Relaxed point defects in Nb5C4Ga2 (P63/mmc)

Each is one defect in a periodic cell, named by the atoms that it adds and removes. Nearby atoms may have rearranged, and its site needn't be the most stable one. Unless it was free, the lattice is the bulk crystal's, which may come from another functional.

One interstitial He atom (C56Ga28HeNb70), relaxed in r2SCAN with the lattice free:
155
Lattice="6.3136 5.4677 0 1.5784 -8.2016 0 0 0 -34.0644" pbc="T T T"
C 1.576 -6.378 -32.776
C 3.157 -3.645 -32.776
C 6.314 -3.647 -32.776
C 1.58 -0.91 -32.776
C 4.737 -0.914 -32.778
C 3.154 1.822 -32.778
C 6.315 1.825 -32.778
Nb 1.58 -4.561 -31.463
Nb 4.738 -4.553 -31.463
Nb 3.152 -1.822 -31.463
Nb 4.735 0.911 -31.47
Nb 6.315 -1.827 -31.448
Nb 1.573 0.912 -31.448
Nb 6.317 3.649 -31.448
C 3.155 -5.468 -30.128
C 1.579 -2.732 -30.128
C 4.737 -2.735 -30.128
C 0 0 -30.109
C 3.141 0.005 -30.137
C 6.318 -0.016 -30.137
C 4.747 2.746 -30.137
Nb 1.582 -6.38 -28.969
Nb 3.157 -3.645 -28.988
Nb 6.312 -3.641 -28.969
Nb 1.576 -0.914 -28.969
Nb 4.716 -0.899 -29.005
Nb 3.177 1.833 -29.005
Nb 6.313 1.8 -29.005
Ga 1.615 -4.608 -26.777
Ga 4.761 -4.499 -26.777
Ga 3.094 -1.828 -26.777
Ga 6.089 -1.681 -26.787
Ga 4.735 0.911 -26.787
Ga 1.813 1.035 -26.787
Ga 6.303 3.38 -26.787
He 0 0 -25.548
Ga 1.615 -4.608 -24.32
Ga 4.761 -4.499 -24.32
Ga 3.094 -1.828 -24.32
Ga 6.089 -1.681 -24.309
Ga 4.735 0.911 -24.31
Ga 1.813 1.035 -24.309
Ga 6.303 3.38 -24.309
Nb 1.582 -6.38 -22.127
Nb 3.157 -3.645 -22.108
Nb 6.312 -3.641 -22.127
Nb 1.576 -0.914 -22.127
Nb 4.716 -0.899 -22.092
Nb 3.177 1.833 -22.092
Nb 6.313 1.8 -22.092
C 3.155 -5.468 -20.969
C 1.579 -2.732 -20.969
C 4.737 -2.735 -20.969
C 0 0 -20.987
C 3.141 0.005 -20.959
C 6.318 -0.016 -20.959
C 4.747 2.746 -20.959
Nb 1.58 -4.561 -19.633
Nb 4.738 -4.553 -19.633
Nb 3.152 -1.822 -19.633
Nb 6.315 -1.827 -19.649
Nb 1.573 0.912 -19.649
Nb 4.735 0.911 -19.626
Nb 6.317 3.649 -19.649
C 1.576 -6.378 -18.321
C 3.157 -3.645 -18.32
C 6.314 -3.647 -18.321
C 1.58 -0.91 -18.321
C 4.737 -0.914 -18.318
C 3.154 1.822 -18.318
C 6.315 1.825 -18.318
Nb 3.159 -5.467 -17.027
Nb 1.578 -2.736 -17.027
Nb 4.734 -2.732 -17.027
Nb 0 0 -17.034
Nb 3.155 0.002 -17.025
Nb 6.313 -0.002 -17.025
Nb 4.737 2.734 -17.025
C 1.578 -4.557 -15.734
C 4.736 -4.557 -15.734
C 3.157 -1.822 -15.734
C 6.314 -1.824 -15.733
C 1.577 0.911 -15.733
C 4.735 0.911 -15.732
C 6.314 3.646 -15.733
Nb 1.579 -6.379 -14.413
Nb 3.157 -3.645 -14.415
Nb 6.314 -3.645 -14.413
Nb 1.578 -0.911 -14.413
Nb 4.734 -0.91 -14.414
Nb 3.158 1.823 -14.414
Nb 6.313 1.821 -14.414
C 3.157 -5.467 -13.086
C 1.579 -2.734 -13.086
C 4.735 -2.734 -13.086
C 0 0 -13.087
C 3.157 0 -13.085
C 6.314 0 -13.085
C 4.735 2.734 -13.085
Nb 1.578 -4.556 -11.944
Nb 4.735 -4.557 -11.944
Nb 3.157 -1.822 -11.944
Nb 6.314 -1.823 -11.944
Nb 1.578 0.911 -11.944
Nb 4.735 0.911 -11.944
Nb 6.314 3.645 -11.944
Ga 1.578 -6.379 -9.743
Ga 3.157 -3.645 -9.743
Ga 6.314 -3.646 -9.743
Ga 1.579 -0.91 -9.743
Ga 4.738 -0.911 -9.743
Ga 3.156 1.82 -9.743
Ga 6.312 1.825 -9.743
Ga 1.578 -6.379 -7.29
Ga 3.157 -3.645 -7.289
Ga 6.314 -3.646 -7.29
Ga 1.579 -0.91 -7.29
Ga 4.738 -0.911 -7.29
Ga 3.156 1.82 -7.29
Ga 6.312 1.825 -7.29
Nb 1.578 -4.556 -5.088
Nb 4.735 -4.557 -5.088
Nb 3.157 -1.822 -5.088
Nb 6.314 -1.823 -5.088
Nb 1.578 0.911 -5.088
Nb 4.735 0.911 -5.088
Nb 6.314 3.645 -5.088
C 3.157 -5.467 -3.947
C 1.579 -2.734 -3.947
C 4.735 -2.734 -3.947
C 0 0 -3.945
C 3.157 0 -3.947
C 6.314 0 -3.947
C 4.735 2.734 -3.947
Nb 1.579 -6.379 -2.619
Nb 3.157 -3.645 -2.617
Nb 6.314 -3.645 -2.619
Nb 1.578 -0.911 -2.619
Nb 4.734 -0.91 -2.618
Nb 3.158 1.823 -2.618
Nb 6.313 1.821 -2.618
C 1.578 -4.557 -1.298
C 4.736 -4.557 -1.298
C 3.157 -1.822 -1.298
C 6.314 -1.824 -1.299
C 1.577 0.911 -1.299
C 4.735 0.911 -1.301
C 6.314 3.646 -1.299
Nb 3.159 -5.467 -0.005
Nb 1.578 -2.736 -0.005
Nb 4.734 -2.732 -0.005
Nb 0 0 0.002
Nb 3.155 0.002 -0.007
Nb 6.313 -0.002 -0.007
Nb 4.737 2.734 -0.007
